Relaxed structures from a DFT study of Be on Cd's site at the coherent twin boundary on (111) in CdTe (F-43m)

They can include metastable forms and reference structures, such as a clean host or a free molecule. Learned potentials proposed many of the starting structures, and made any amorphous part.

A guest at one site (BeCd119Te120), relaxed in r2SCAN:
240
Lattice="13.9106 -8.0313 0 0 16.0625 0 0 0 37.8799" pbc="T T T"
Cd 6.958 -4.016 -0.001
Cd 11.594 -4.015 -0.004
Cd 9.276 0 0.011
Cd 6.958 4.016 -0.001
Cd 0.003 8.031 -0.001
Cd 4.639 8.031 0.01
Te 6.956 -4.015 2.842
Te 11.592 -4.015 2.839
Te 0.002 0 2.837
Te 4.64 0.001 2.838
Te 2.321 4.017 2.838
Te 6.957 4.016 2.842
Te 11.594 4.015 2.838
Te 0.001 8.031 2.842
Te 9.274 8.032 2.838
Te 2.32 12.046 2.838
Te 9.275 0 2.855
Te 4.638 8.032 2.855
Cd 9.275 -5.354 3.791
Cd 2.321 -1.339 3.784
Cd 6.953 -1.34 3.799
Cd 11.597 -1.341 3.799
Cd 0.002 2.679 3.784
Cd 4.638 2.677 3.791
Cd 9.276 2.682 3.799
Cd 2.316 6.69 3.799
Cd 6.961 6.691 3.799
Cd 11.593 6.693 3.784
Cd 0.001 10.709 3.791
Cd 4.638 10.713 3.799
Te 9.274 -5.354 6.633
Te 2.317 -1.337 6.626
Te 6.942 -1.341 6.642
Te 11.601 -1.348 6.643
Te 0 2.676 6.627
Te 4.637 2.677 6.632
Te 9.277 2.691 6.642
Te 2.309 6.683 6.642
Te 6.968 6.69 6.643
Te 11.594 6.694 6.627
Te 0 10.709 6.632
Te 4.633 10.722 6.642
Cd 11.596 -6.694 7.581
Cd 4.62 -2.667 7.625
Cd 9.269 -2.673 7.581
Cd 2.315 1.337 7.58
Cd 6.96 1.341 7.581
Cd 11.591 1.334 7.581
Cd 0 5.335 7.625
Cd 4.641 5.358 7.581
Cd 9.291 5.365 7.625
Cd 2.319 9.365 7.581
Cd 6.95 9.373 7.581
Cd 0 13.39 7.58
Te 11.586 -6.69 10.428
Te 9.256 -2.67 10.427
Te 2.32 1.341 10.428
Te 6.966 1.349 10.427
Te 11.592 1.322 10.427
Te 4.65 5.361 10.427
Te 13.908 5.35 10.428
Te 2.314 9.354 10.427
Te 6.94 9.38 10.427
Te 13.908 -2.735 10.477
Te 4.584 -2.647 10.477
Te 9.321 5.384 10.477
Cd 9.264 -5.349 11.363
Cd 11.591 -1.356 11.377
Cd 6.937 -1.331 11.377
Cd 4.642 2.682 11.362
Cd 9.286 2.687 11.376
Cd 13.908 2.669 11.362
Cd 2.314 6.676 11.377
Cd 6.968 6.701 11.377
Cd 4.62 10.719 11.376
Cd 13.908 -5.419 11.455
Cd 2.259 -1.305 11.455
Cd 11.646 6.726 11.455
Te 9.263 -5.35 14.2
Te 11.593 -1.396 14.216
Te 6.899 -1.313 14.216
Te 4.641 2.682 14.199
Te 9.319 2.71 14.215
Te 13.907 2.669 14.199
Te 2.312 6.635 14.216
Te 7.005 6.719 14.216
Te 4.585 10.742 14.215
Te 13.908 -5.652 14.308
Te 2.057 -1.189 14.308
Te 11.847 6.842 14.308
Cd 11.639 -4.104 15.138
Cd 4.532 0.002 15.138
Cd 9.27 0.001 15.127
Cd 13.908 -0.02 15.134
Cd 2.266 3.928 15.138
Cd 6.969 4.026 15.135
Cd 11.641 4.102 15.138
Cd 4.634 8.032 15.127
Cd 9.372 8.033 15.138
Be 13.906 8.032 15.143
Cd 2.263 12.135 15.138
Cd 6.935 12.057 15.134
Te 13.907 8.031 17.658
Te 11.597 -4.018 17.975
Te 4.628 -0.006 17.975
Te 9.271 -0.001 17.97
Te 13.908 0.003 17.976
Te 2.307 4.013 17.976
Te 6.949 4.014 17.976
Te 11.587 4.023 17.976
Te 4.634 8.031 17.97
Te 9.277 8.025 17.975
Te 6.955 12.045 17.976
Te 2.318 12.055 17.975
Cd 2.259 1.306 18.831
Cd 13.907 5.418 18.83
Cd 11.644 9.337 18.83
Cd 9.275 -2.679 18.916
Cd 13.907 -2.671 18.926
Cd 6.95 1.335 18.916
Cd 11.587 1.342 18.916
Cd 4.63 5.353 18.916
Cd 9.266 5.351 18.926
Cd 2.317 9.373 18.916
Cd 6.955 9.367 18.916
Cd 4.639 13.383 18.925
Te 11.617 -6.708 21.687
Te 2.291 1.323 21.687
Te 13.909 5.383 21.687
Te 4.638 -2.679 21.763
Te 9.28 -2.681 21.756
Te 13.909 -2.675 21.764
Te 6.948 1.333 21.756
Te 11.59 1.345 21.756
Te 4.628 5.351 21.756
Te 9.27 5.352 21.764
Te 2.318 9.377 21.756
Te 6.96 9.364 21.756
Cd 9.302 -5.372 22.668
Cd 13.909 -5.362 22.687
Cd 6.959 -1.344 22.706
Cd 11.592 -1.332 22.706
Cd 4.605 2.659 22.668
Cd 9.265 2.674 22.706
Cd 13.909 2.711 22.668
Cd 2.315 6.7 22.706
Cd 6.948 6.687 22.706
Cd 11.597 6.696 22.687
Cd 4.642 10.705 22.706
Cd 2.31 14.727 22.687
Te 9.285 -5.362 25.518
Te 2.316 -1.338 25.529
Te 6.957 -1.342 25.546
Te 11.593 -1.337 25.547
Te 0 2.673 25.529
Te 4.626 2.67 25.517
Te 9.271 2.675 25.546
Te 2.318 6.695 25.546
Te 6.953 6.689 25.546
Te 11.595 6.693 25.529
Te 0 10.72 25.517
Te 4.64 10.707 25.546
Cd 6.968 -4.024 26.486
Cd 11.594 -4.019 26.49
Cd 0 -0.001 26.492
Cd 4.634 -0.001 26.489
Cd 9.274 -0.001 26.501
Cd 2.316 4.013 26.489
Cd 6.942 4.007 26.486
Cd 11.593 4.018 26.489
Cd 0 8.045 26.486
Cd 4.637 8.03 26.5
Cd 9.277 8.03 26.489
Cd 2.317 12.049 26.489
Te 6.961 -4.019 29.336
Te 11.594 -4.017 29.338
Te 0.002 -0.001 29.338
Te 4.638 -0.001 29.337
Te 9.276 -0.001 29.346
Te 2.32 4.014 29.337
Te 6.953 4.013 29.336
Te 11.595 4.015 29.337
Te 0.002 8.035 29.336
Te 4.639 8.031 29.346
Te 9.276 8.031 29.337
Te 2.32 12.047 29.337
Cd 9.277 -5.356 30.294
Cd 2.321 -1.339 30.29
Cd 6.956 -1.342 30.289
Cd 11.597 -1.339 30.289
Cd 0.002 2.677 30.29
Cd 4.637 2.675 30.294
Cd 9.274 2.679 30.289
Cd 2.317 6.692 30.289
Cd 6.959 6.69 30.289
Cd 11.594 6.692 30.29
Cd 0.002 10.71 30.294
Cd 4.64 10.71 30.289
Te 9.276 -5.354 33.136
Te 2.321 -1.339 33.132
Te 6.957 -1.339 33.132
Te 11.595 -1.34 33.132
Te 0.003 2.677 33.132
Te 4.641 2.677 33.135
Te 9.277 2.678 33.132
Te 2.321 6.691 33.132
Te 6.959 6.692 33.132
Te 11.595 6.692 33.132
Te 0.003 10.707 33.135
Te 4.639 10.709 33.132
Cd 11.595 -6.693 34.083
Cd 4.639 -2.677 34.084
Cd 9.276 -2.676 34.085
Cd 2.321 1.338 34.083
Cd 6.96 1.338 34.085
Cd 11.594 1.337 34.085
Cd 0.003 5.354 34.085
Cd 4.64 5.356 34.085
Cd 9.277 5.354 34.084
Cd 2.323 9.368 34.085
Cd 6.956 9.369 34.085
Cd 0.003 13.385 34.083
Te 11.594 -6.692 36.925
Te 4.639 -2.677 36.926
Te 9.275 -2.675 36.929
Te 2.322 1.339 36.925
Te 6.961 1.338 36.928
Te 11.593 1.336 36.929
Te 0.003 5.354 36.927
Te 4.641 5.357 36.928
Te 9.277 5.354 36.926
Te 2.322 9.367 36.928
Te 6.955 9.369 36.929
Te 0.003 13.385 36.925
Cd 0.003 0 37.875
Cd 4.641 0.001 37.876
Cd 2.322 4.016 37.876
Cd 11.595 4.014 37.876
Cd 9.275 8.032 37.876
Cd 2.321 12.045 37.876

A guest at one site (BeCd119Te120), relaxed in r2SCAN:
240
Lattice="13.9106 -8.0313 0 0 16.0625 0 0 0 37.8799" pbc="T T T"
Te 0 0 2.507
Te 6.954 -4.014 2.822
Te 11.591 -4.023 2.821
Te 4.631 0.005 2.821
Te 9.274 0 2.815
Te 2.321 4.008 2.822
Te 6.958 4.018 2.822
Te 11.6 4.018 2.822
Te 0 8.028 2.821
Te 4.637 8.031 2.815
Te 9.28 8.036 2.821
Te 2.311 12.049 2.821
Cd 2.264 -1.307 3.678
Cd 0 2.614 3.678
Cd 11.647 6.724 3.678
Cd 9.271 -5.352 3.77
Cd 6.953 -1.336 3.762
Cd 11.591 -1.342 3.762
Cd 4.642 2.68 3.77
Cd 9.278 2.677 3.762
Cd 2.32 6.69 3.762
Cd 6.958 6.696 3.762
Cd 0.001 10.703 3.77
Cd 4.634 10.709 3.762
Te 2.293 -1.324 6.534
Te 0 2.648 6.535
Te 11.618 6.707 6.535
Te 9.272 -5.354 6.608
Te 6.95 -1.334 6.601
Te 11.591 -1.345 6.602
Te 4.638 2.678 6.608
Te 9.28 2.68 6.602
Te 2.32 6.686 6.601
Te 6.961 6.698 6.602
Te 0 10.707 6.608
Te 4.63 10.711 6.601
Cd 11.599 -6.697 7.539
Cd 4.608 -2.66 7.517
Cd 2.312 1.335 7.538
Cd 0.001 5.321 7.517
Cd 9.303 5.371 7.518
Cd 0.001 13.393 7.539
Cd 9.267 -2.676 7.556
Cd 6.96 1.344 7.556
Cd 11.594 1.332 7.556
Cd 4.644 5.355 7.556
Cd 2.316 9.363 7.556
Cd 6.951 9.375 7.556
Te 11.594 -6.693 10.386
Te 4.627 -2.671 10.372
Te 9.27 -2.675 10.401
Te 2.315 1.338 10.385
Te 6.957 1.341 10.401
Te 11.592 1.336 10.401
Te -0.001 5.344 10.372
Te 4.639 5.356 10.401
Te 9.282 5.36 10.373
Te 2.317 9.367 10.401
Te 6.952 9.373 10.401
Te -0.001 13.389 10.386
Cd 9.276 -5.355 11.342
Cd 2.316 -1.336 11.344
Cd 6.944 -1.34 11.341
Cd 11.598 -1.345 11.341
Cd -0.001 2.676 11.344
Cd 4.633 2.676 11.342
Cd 9.276 2.687 11.341
Cd 2.311 6.685 11.341
Cd 6.964 6.692 11.341
Cd 11.593 6.695 11.344
Cd -0.001 10.713 11.342
Cd 4.633 10.719 11.341
Te 9.275 -5.354 14.185
Te 2.318 -1.337 14.185
Te 6.952 -1.339 14.184
Te 11.594 -1.339 14.184
Te 0 2.678 14.185
Te 4.635 2.677 14.185
Te 9.273 2.681 14.183
Te 2.315 6.692 14.183
Te 6.957 6.692 14.183
Te 11.592 6.694 14.185
Te 0 10.712 14.185
Te 4.637 10.712 14.183
Cd 6.956 -4.016 15.137
Cd 11.592 -4.015 15.138
Cd -0.001 0.001 15.135
Cd 4.636 0.001 15.138
Cd 9.273 0.001 15.128
Cd 2.318 4.017 15.138
Cd 6.953 4.016 15.137
Cd 11.592 4.017 15.138
Cd -0.001 8.035 15.137
Cd 4.636 8.032 15.128
Cd 9.273 8.033 15.138
Cd 2.318 12.048 15.138
Te 6.956 -4.016 17.98
Te 11.591 -4.015 17.98
Te -0.001 0.001 17.978
Te 4.637 0.001 17.98
Te 9.273 0.001 17.973
Te 2.318 4.016 17.98
Te 6.954 4.016 17.98
Te 11.591 4.016 17.98
Te -0.001 8.034 17.98
Te 4.636 8.032 17.973
Te 9.273 8.032 17.98
Te 2.318 12.048 17.98
Cd 11.592 -6.692 18.931
Cd 4.637 -2.677 18.929
Cd 9.273 -2.674 18.931
Cd 2.317 1.339 18.931
Cd 6.956 1.338 18.931
Cd 11.589 1.338 18.931
Cd -0.001 5.356 18.929
Cd 4.636 5.357 18.93
Cd 9.272 5.355 18.929
Cd 2.319 9.37 18.931
Cd 6.953 9.369 18.931
Cd -0.001 13.387 18.931
Te 11.593 -6.693 21.773
Te 4.637 -2.677 21.772
Te 9.274 -2.675 21.774
Te 2.317 1.339 21.773
Te 6.956 1.337 21.774
Te 11.59 1.339 21.774
Te 0 5.355 21.772
Te 4.635 5.356 21.774
Te 9.273 5.354 21.772
Te 2.32 9.37 21.774
Te 6.954 9.369 21.774
Te 0 13.387 21.773
Cd 9.273 -5.353 22.72
Cd 2.319 -1.339 22.724
Cd 6.954 -1.34 22.727
Cd 11.593 -1.338 22.727
Cd -0.001 2.679 22.724
Cd 4.637 2.678 22.72
Cd 9.272 2.679 22.727
Cd 2.316 6.694 22.727
Cd 6.955 6.691 22.727
Cd 11.59 6.692 22.724
Cd 0 10.709 22.72
Cd 4.638 10.71 22.727
Te 9.276 -5.356 25.563
Te 2.32 -1.34 25.567
Te 6.954 -1.343 25.569
Te 11.597 -1.338 25.569
Te 0 2.678 25.567
Te 4.634 2.675 25.563
Te 9.271 2.68 25.569
Te 2.314 6.694 25.569
Te 6.957 6.688 25.569
Te 11.591 6.692 25.567
Te 0 10.711 25.563
Te 4.64 10.711 25.569
Cd 6.963 -4.02 26.531
Cd 11.591 -4.016 26.523
Cd 0 0 26.516
Cd 4.637 0.001 26.523
Cd 9.274 0 26.513
Cd 2.319 4.015 26.523
Cd 6.948 4.011 26.532
Cd 11.593 4.015 26.524
Cd 0 8.04 26.532
Cd 4.637 8.031 26.513
Cd 9.273 8.032 26.523
Cd 2.317 12.046 26.523
Te 6.978 -4.029 29.38
Te 11.594 -4.014 29.371
Te 0.001 -0.001 29.364
Te 4.64 -0.003 29.371
Te 9.275 -0.001 29.359
Te 2.319 4.018 29.371
Te 6.935 4.002 29.38
Te 11.59 4.013 29.371
Te 4.638 8.03 29.359
Te 9.273 8.029 29.372
Te 0.001 8.056 29.38
Te 2.322 12.045 29.371
Cd 2.319 -1.339 30.313
Cd 6.962 -1.346 30.311
Cd 11.596 -1.332 30.312
Cd 0.001 2.676 30.313
Cd 9.266 2.674 30.311
Cd 2.317 6.7 30.311
Cd 6.951 6.685 30.311
Cd 11.594 6.692 30.313
Cd 4.646 10.706 30.311
Cd 9.296 -5.367 30.356
Cd 4.617 2.664 30.357
Cd 0.001 10.732 30.356
Te 9.325 -5.384 33.203
Te 2.324 -1.342 33.155
Te 6.97 -1.348 33.151
Te 11.595 -1.324 33.152
Te 4.588 2.648 33.203
Te 0.001 2.68 33.155
Te 9.261 2.669 33.151
Te 2.318 6.708 33.151
Te 6.943 6.682 33.151
Te 11.59 6.69 33.155
Te 4.653 10.7 33.151
Te 0.001 10.765 33.203
Cd 4.647 -2.683 34.087
Cd 9.289 -2.687 34.101
Cd 6.942 1.331 34.102
Cd 11.595 1.354 34.101
Cd 4.624 5.344 34.101
Cd 9.267 5.349 34.087
Cd 0.002 5.362 34.087
Cd 2.319 9.386 34.101
Cd 6.972 9.362 34.102
Cd 11.649 -6.726 34.181
Cd 2.264 1.305 34.181
Cd 0.001 13.45 34.181
Te 4.646 -2.683 36.925
Te 9.323 -2.71 36.941
Te 6.903 1.311 36.941
Te 11.598 1.396 36.941
Te 4.589 5.32 36.941
Te 9.267 5.348 36.925
Te 0.001 5.362 36.925
Te 7.009 9.343 36.941
Te 2.316 9.427 36.941
Te 11.852 -6.843 37.035
Te 2.061 1.189 37.035
Te 0.001 13.683 37.035
Cd 11.645 -4.103 37.864
Cd 6.974 -4.027 37.861
Be 0.002 -0.001 37.872
Cd 4.536 -0.004 37.864
Cd 9.275 -0.001 37.852
Cd 2.267 3.928 37.865
Cd 6.938 4.004 37.86
Cd 11.642 4.103 37.864
Cd 4.638 8.03 37.852
Cd 9.377 8.028 37.863
Cd 0.001 8.05 37.86
Cd 2.271 12.134 37.864
